Relaxed structures from a DFT study of cyclo[C(CCH)CHCH(O)CHCHCH] adsorbed on Mo(111)

They can include metastable forms and reference structures, such as a clean host or a free molecule. Learned potentials proposed many of the starting structures, and made any amorphous part.

A slab (C8H6Mo84O), relaxed in rev-vdW-DF2 with the first 42 atoms held:
99
Lattice="11.7814 0 0 -5.8907 10.203 0 0 0 27.5" pbc="T T F"
Mo 9.257 0.486 6
Mo 1.683 1.943 6
Mo 5.891 3.401 6
Mo -1.683 4.859 6
Mo 2.525 6.316 6
Mo 6.732 7.774 6
Mo -0.841 9.231 6
Mo 6.732 0.972 6.909
Mo -0.841 2.429 6.909
Mo 3.366 3.887 6.909
Mo 7.574 5.344 6.909
Mo 0 6.802 6.909
Mo 4.208 8.26 6.909
Mo -3.366 9.717 6.909
Mo 0 0 7.818
Mo 4.208 1.458 7.818
Mo 8.415 2.915 7.818
Mo 0.842 4.373 7.818
Mo 5.049 5.83 7.818
Mo -2.525 7.288 7.818
Mo 1.683 8.745 7.818
Mo 9.257 0.486 8.727
Mo 1.683 1.943 8.727
Mo 5.891 3.401 8.727
Mo -1.683 4.859 8.727
Mo 2.525 6.316 8.727
Mo 6.732 7.774 8.727
Mo -0.841 9.231 8.727
Mo 6.732 0.972 9.636
Mo -0.841 2.429 9.636
Mo 3.366 3.887 9.636
Mo 7.574 5.344 9.636
Mo 0 6.802 9.636
Mo 4.208 8.26 9.636
Mo -3.366 9.717 9.636
Mo 0 0 10.545
Mo 4.208 1.458 10.545
Mo 8.415 2.915 10.545
Mo 0.842 4.373 10.545
Mo 5.049 5.83 10.545
Mo -2.525 7.288 10.545
Mo 1.683 8.745 10.545
Mo 9.246 0.487 11.455
Mo 1.691 1.957 11.482
Mo 5.889 3.393 11.47
Mo -1.677 4.852 11.468
Mo 2.53 6.314 11.464
Mo 6.737 7.77 11.457
Mo -0.852 9.24 11.475
Mo 6.716 0.963 12.396
Mo -0.821 2.435 12.366
Mo 3.363 3.87 12.402
Mo 7.578 5.321 12.391
Mo -0.004 6.811 12.384
Mo 4.206 8.245 12.371
Mo -3.37 9.72 12.413
Mo -0.009 0.017 13.24
Mo 4.209 1.461 13.334
Mo 8.418 2.907 13.299
Mo 0.843 4.36 13.3
Mo 5.06 5.825 13.291
Mo -2.534 7.281 13.294
Mo 1.659 8.753 13.294
Mo 9.271 0.467 14.124
Mo -1.657 4.858 14.248
Mo 2.526 6.331 14.22
Mo 6.711 7.777 14.227
Mo 1.65 1.877 14.343
Mo 5.912 3.361 14.265
Mo -0.836 9.263 14.3
Mo 7.595 5.314 15.018
Mo -0.021 6.849 15.013
Mo 4.191 8.219 15.016
Mo -3.365 9.645 15.047
Mo 6.768 0.956 15.135
Mo -0.92 2.408 15.103
Mo 3.413 3.959 15.065
Mo 4.171 1.441 15.795
Mo 8.473 2.876 15.811
Mo 0.902 4.502 15.781
Mo 5.074 5.811 15.755
Mo -2.557 7.256 15.754
Mo 1.682 8.682 15.756
Mo 5.824 9.994 15.867
C 2.218 2.613 16.443
C 0.79 2.592 16.61
O 7.938 1.259 17.033
C -0.139 1.718 17.291
H 2.782 2.133 17.314
C 10.188 2.147 17.333
C 3.966 9.858 17.476
C 9.223 1.021 17.71
H 3.276 9.013 17.674
C 0.309 0.52 17.974
H -1.718 3.057 17.951
C 5.263 9.661 18.066
H 1.32 0.444 18.375
H 5.537 8.71 18.527
H 8.958 1.075 18.787

A slab (C8H6Mo84O), relaxed in rev-vdW-DF2 with the first 42 atoms held:
99
Lattice="11.7814 0 0 -5.8907 10.203 0 0 0 27.5" pbc="T T F"
Mo 9.257 0.486 6
Mo 1.683 1.943 6
Mo 5.891 3.401 6
Mo -1.683 4.859 6
Mo 2.525 6.316 6
Mo 6.732 7.774 6
Mo -0.841 9.231 6
Mo 6.732 0.972 6.909
Mo -0.841 2.429 6.909
Mo 3.366 3.887 6.909
Mo 7.574 5.344 6.909
Mo 0 6.802 6.909
Mo 4.208 8.26 6.909
Mo -3.366 9.717 6.909
Mo 0 0 7.818
Mo 4.208 1.458 7.818
Mo 8.415 2.915 7.818
Mo 0.842 4.373 7.818
Mo 5.049 5.83 7.818
Mo -2.525 7.288 7.818
Mo 1.683 8.745 7.818
Mo 9.257 0.486 8.727
Mo 1.683 1.943 8.727
Mo 5.891 3.401 8.727
Mo -1.683 4.859 8.727
Mo 2.525 6.316 8.727
Mo 6.732 7.774 8.727
Mo -0.841 9.231 8.727
Mo 6.732 0.972 9.636
Mo -0.841 2.429 9.636
Mo 3.366 3.887 9.636
Mo 7.574 5.344 9.636
Mo 0 6.802 9.636
Mo 4.208 8.26 9.636
Mo -3.366 9.717 9.636
Mo 0 0 10.545
Mo 4.208 1.458 10.545
Mo 8.415 2.915 10.545
Mo 0.842 4.373 10.545
Mo 5.049 5.83 10.545
Mo -2.525 7.288 10.545
Mo 1.683 8.745 10.545
Mo 9.261 0.484 11.467
Mo 1.683 1.924 11.473
Mo 5.887 3.406 11.469
Mo -1.684 4.86 11.461
Mo 2.522 6.318 11.461
Mo 6.73 7.773 11.479
Mo -0.846 9.234 11.462
Mo 6.731 0.977 12.394
Mo -0.844 2.417 12.393
Mo 3.362 3.87 12.381
Mo 7.569 5.343 12.371
Mo 0.006 6.798 12.39
Mo 4.209 8.257 12.393
Mo -3.373 9.702 12.422
Mo 4.204 1.44 13.308
Mo 8.406 2.925 13.266
Mo 0.839 4.351 13.281
Mo 5.052 5.834 13.299
Mo -2.531 7.287 13.282
Mo 1.66 8.762 13.284
Mo 5.893 10.185 13.322
Mo -1.679 4.843 14.192
Mo 2.538 6.287 14.226
Mo -0.86 9.204 14.231
Mo 9.228 0.547 14.255
Mo 1.679 1.935 14.267
Mo 5.897 3.381 14.256
Mo 6.773 7.732 14.311
Mo 6.734 0.989 15.039
Mo -0.866 2.432 15.029
Mo 3.358 3.865 15.015
Mo 7.605 5.266 15.045
Mo 0.052 6.777 15.003
Mo 4.084 8.303 15.014
Mo -3.339 9.748 15.11
Mo 0.859 4.341 15.733
Mo 1.656 8.778 15.749
Mo 4.207 1.468 15.765
Mo 4.974 5.8 15.751
Mo 5.886 10.156 15.792
Mo 8.472 3.024 15.932
Mo -2.442 7.144 15.898
C 5.753 7.947 16.368
C -4.669 8.435 16.578
H 6.876 5.727 17.204
H 5.408 7.329 17.263
C 7.888 6.184 17.374
C -3.825 7.632 17.506
O 8.704 3.934 17.625
H -0.719 5.267 17.946
C -1.607 5.905 17.873
C -2.573 8.174 17.958
C -2.959 5.255 18.131
C -1.469 7.292 18.089
H -2.451 9.253 18.069
H -0.476 7.717 18.26
H 8.614 5.185 19.221

A slab (C8H6Mo84O), relaxed in rev-vdW-DF2 with the first 42 atoms held:
99
Lattice="11.7814 0 0 -5.8907 10.203 0 0 0 27.5" pbc="T T F"
Mo 9.257 0.486 6
Mo 1.683 1.943 6
Mo 5.891 3.401 6
Mo -1.683 4.859 6
Mo 2.525 6.316 6
Mo 6.732 7.774 6
Mo -0.841 9.231 6
Mo 6.732 0.972 6.909
Mo -0.841 2.429 6.909
Mo 3.366 3.887 6.909
Mo 7.574 5.344 6.909
Mo 0 6.802 6.909
Mo 4.208 8.26 6.909
Mo -3.366 9.717 6.909
Mo 0 0 7.818
Mo 4.208 1.458 7.818
Mo 8.415 2.915 7.818
Mo 0.842 4.373 7.818
Mo 5.049 5.83 7.818
Mo -2.525 7.288 7.818
Mo 1.683 8.745 7.818
Mo 9.257 0.486 8.727
Mo 1.683 1.943 8.727
Mo 5.891 3.401 8.727
Mo -1.683 4.859 8.727
Mo 2.525 6.316 8.727
Mo 6.732 7.774 8.727
Mo -0.841 9.231 8.727
Mo 6.732 0.972 9.636
Mo -0.841 2.429 9.636
Mo 3.366 3.887 9.636
Mo 7.574 5.344 9.636
Mo 0 6.802 9.636
Mo 4.208 8.26 9.636
Mo -3.366 9.717 9.636
Mo 0 0 10.545
Mo 4.208 1.458 10.545
Mo 8.415 2.915 10.545
Mo 0.842 4.373 10.545
Mo 5.049 5.83 10.545
Mo -2.525 7.288 10.545
Mo 1.683 8.745 10.545
Mo 9.248 0.492 11.482
Mo 1.685 1.95 11.452
Mo 5.892 3.4 11.462
Mo -1.685 4.853 11.471
Mo 2.525 6.323 11.473
Mo 6.731 7.768 11.461
Mo -0.836 9.231 11.472
Mo 6.741 0.97 12.4
Mo -0.865 2.422 12.364
Mo 3.368 3.894 12.39
Mo 7.564 5.337 12.38
Mo 0.008 6.785 12.399
Mo 4.209 8.27 12.407
Mo -3.346 9.702 12.378
Mo -0.006 0.017 13.239
Mo 4.21 1.459 13.293
Mo 8.42 2.896 13.305
Mo 0.838 4.375 13.295
Mo 5.025 5.821 13.296
Mo -2.517 7.29 13.297
Mo 1.683 8.763 13.333
Mo 1.674 1.916 14.113
Mo 5.837 3.403 14.245
Mo 6.728 7.796 14.228
Mo 9.328 0.459 14.344
Mo -1.721 4.844 14.253
Mo 2.507 6.315 14.276
Mo -0.816 9.216 14.252
Mo 7.541 5.384 15
Mo -0.009 6.772 15.041
Mo 4.236 8.204 15.044
Mo -3.322 9.688 15.031
Mo 6.654 0.991 15.076
Mo -0.774 2.472 15.096
Mo 3.33 3.875 15.094
Mo 4.2 1.45 15.768
Mo 8.269 2.953 15.784
Mo 0.815 4.308 15.807
Mo 5.066 5.836 15.761
Mo -2.509 7.249 15.754
Mo 1.719 8.736 15.795
Mo -5.717 10.089 15.862
C 8.423 0.678 16.463
C 9.573 1.531 16.596
O 2.253 3.366 17.015
C 10.841 1.428 17.29
C -0.066 2.67 17.323
C 1.741 0.921 17.448
H 2.373 10.186 17.35
H 2.806 0.688 17.662
C 1.39 2.384 17.694
H -0.529 3.458 17.949
C 11.238 0.217 17.981
C -5.04 10.164 18.052
H 4.607 9.731 18.387
H -4.659 9.253 18.518
H 1.57 2.589 18.77

A slab (C8H6Mo84O), relaxed in rev-vdW-DF2 with the first 42 atoms held:
99
Lattice="11.7814 0 0 -5.8907 10.203 0 0 0 27.5" pbc="T T F"
Mo 9.257 0.486 6
Mo 1.683 1.943 6
Mo 5.891 3.401 6
Mo -1.683 4.859 6
Mo 2.525 6.316 6
Mo 6.732 7.774 6
Mo -0.841 9.231 6
Mo 6.732 0.972 6.909
Mo -0.841 2.429 6.909
Mo 3.366 3.887 6.909
Mo 7.574 5.344 6.909
Mo 0 6.802 6.909
Mo 4.208 8.26 6.909
Mo -3.366 9.717 6.909
Mo 0 0 7.818
Mo 4.208 1.458 7.818
Mo 8.415 2.915 7.818
Mo 0.842 4.373 7.818
Mo 5.049 5.83 7.818
Mo -2.525 7.288 7.818
Mo 1.683 8.745 7.818
Mo 9.257 0.486 8.727
Mo 1.683 1.943 8.727
Mo 5.891 3.401 8.727
Mo -1.683 4.859 8.727
Mo 2.525 6.316 8.727
Mo 6.732 7.774 8.727
Mo -0.841 9.231 8.727
Mo 6.732 0.972 9.636
Mo -0.841 2.429 9.636
Mo 3.366 3.887 9.636
Mo 7.574 5.344 9.636
Mo 0 6.802 9.636
Mo 4.208 8.26 9.636
Mo -3.366 9.717 9.636
Mo 0 0 10.545
Mo 4.208 1.458 10.545
Mo 8.415 2.915 10.545
Mo 0.842 4.373 10.545
Mo 5.049 5.83 10.545
Mo -2.525 7.288 10.545
Mo 1.683 8.745 10.545
Mo 9.266 0.5 11.466
Mo 1.669 1.941 11.467
Mo 5.899 3.393 11.467
Mo -1.68 4.862 11.478
Mo 2.524 6.306 11.456
Mo 6.732 7.776 11.471
Mo -0.852 9.231 11.453
Mo 6.747 0.982 12.367
Mo -0.853 2.424 12.413
Mo 3.368 3.861 12.386
Mo 7.587 5.346 12.407
Mo 0.003 6.785 12.384
Mo 4.21 8.257 12.379
Mo -3.383 9.707 12.382
Mo 1.69 8.749 13.226
Mo 4.182 1.451 13.282
Mo 8.419 2.901 13.305
Mo 0.824 4.385 13.317
Mo 5.056 5.817 13.289
Mo -2.528 7.3 13.313
Mo 5.889 10.2 13.322
Mo -0.822 9.222 14.126
Mo 5.913 3.398 14.247
Mo 2.516 6.276 14.206
Mo 9.244 0.458 14.301
Mo 1.665 1.918 14.252
Mo -1.694 4.919 14.292
Mo 6.781 7.787 14.282
Mo 3.375 3.86 15.013
Mo 7.561 5.35 15.049
Mo 4.221 8.167 14.989
Mo 6.606 0.958 15.084
Mo -0.834 2.487 15.1
Mo 0.025 6.847 15.124
Mo -3.357 9.713 15.121
Mo 5.048 5.787 15.747
Mo 4.208 1.45 15.789
Mo 8.449 2.89 15.789
Mo 0.844 4.352 15.769
Mo -2.47 7.287 15.804
Mo 1.824 8.644 15.761
Mo 5.799 10.171 15.786
C 9.661 1.025 16.471
C 8.232 0.908 16.665
O -2.414 10.139 17.049
C 7.238 0.078 17.342
C 5.802 0.538 17.262
H 10.284 0.58 17.317
C -0.802 8.23 17.341
C -1.156 9.694 17.642
C 0.584 7.927 17.723
H 5.675 1.455 17.878
H -1.491 7.56 17.919
C 1.576 8.952 17.9
H 0.796 6.953 18.172
H 2.538 8.699 18.355
H -1.326 9.744 18.739

A slab (C8H6Mo84O), relaxed in rev-vdW-DF2 with the first 42 atoms held:
99
Lattice="11.7814 0 0 -5.8907 10.203 0 0 0 27.5" pbc="T T F"
Mo 9.257 0.486 6
Mo 1.683 1.943 6
Mo 5.891 3.401 6
Mo -1.683 4.859 6
Mo 2.525 6.316 6
Mo 6.732 7.774 6
Mo -0.841 9.231 6
Mo 6.732 0.972 6.909
Mo -0.841 2.429 6.909
Mo 3.366 3.887 6.909
Mo 7.574 5.344 6.909
Mo 0 6.802 6.909
Mo 4.208 8.26 6.909
Mo -3.366 9.717 6.909
Mo 0 0 7.818
Mo 4.208 1.458 7.818
Mo 8.415 2.915 7.818
Mo 0.842 4.373 7.818
Mo 5.049 5.83 7.818
Mo -2.525 7.288 7.818
Mo 1.683 8.745 7.818
Mo 9.257 0.486 8.727
Mo 1.683 1.943 8.727
Mo 5.891 3.401 8.727
Mo -1.683 4.859 8.727
Mo 2.525 6.316 8.727
Mo 6.732 7.774 8.727
Mo -0.841 9.231 8.727
Mo 6.732 0.972 9.636
Mo -0.841 2.429 9.636
Mo 3.366 3.887 9.636
Mo 7.574 5.344 9.636
Mo 0 6.802 9.636
Mo 4.208 8.26 9.636
Mo -3.366 9.717 9.636
Mo 0 0 10.545
Mo 4.208 1.458 10.545
Mo 8.415 2.915 10.545
Mo 0.842 4.373 10.545
Mo 5.049 5.83 10.545
Mo -2.525 7.288 10.545
Mo 1.683 8.745 10.545
Mo 9.248 0.488 11.462
Mo 1.688 1.945 11.46
Mo 5.894 3.406 11.468
Mo -1.687 4.864 11.463
Mo 2.528 6.314 11.476
Mo 6.731 7.764 11.475
Mo -0.837 9.23 11.451
Mo 6.732 0.971 12.396
Mo -0.845 2.431 12.375
Mo 3.375 3.893 12.387
Mo 7.567 5.34 12.397
Mo 0 6.795 12.393
Mo 4.215 8.255 12.396
Mo -3.364 9.713 12.355
Mo 4.198 1.458 13.26
Mo 8.416 2.915 13.302
Mo 0.848 4.374 13.296
Mo 5.02 5.804 13.329
Mo -2.523 7.314 13.31
Mo 1.687 8.742 13.303
Mo 5.885 10.199 13.256
Mo 1.701 1.935 14.147
Mo 9.28 0.465 14.245
Mo -1.717 4.851 14.24
Mo 6.713 7.768 14.23
Mo -0.817 9.229 14.208
Mo 5.851 3.385 14.274
Mo 2.515 6.299 14.281
Mo -0.842 2.429 15.034
Mo 7.572 5.355 15.029
Mo -0.031 6.728 15.028
Mo 4.229 8.254 15.044
Mo 6.793 1.033 15.054
Mo -3.466 9.707 15.084
Mo 3.326 3.854 15.169
Mo 4.288 1.334 15.774
Mo 8.411 2.957 15.765
Mo 0.765 4.331 15.793
Mo 5.077 5.854 15.771
Mo -2.416 7.361 15.802
Mo 1.638 8.742 15.759
Mo 0.007 0.076 15.856
C -0.416 9.719 16.397
C -1.849 9.403 16.718
O 2.267 3.615 17.026
H 0.275 9.421 17.259
C 3.075 0.073 17.385
C -4.171 9.716 17.501
C 3.29 1.492 17.709
C 0.732 1.771 17.755
H -4.222 8.656 17.767
C 0.649 0.366 17.944
C 2.11 2.425 17.88
H -0.08 2.359 18.194
H 4.154 1.708 18.356
H 5.672 10.122 18.449
H 2.133 2.853 18.903
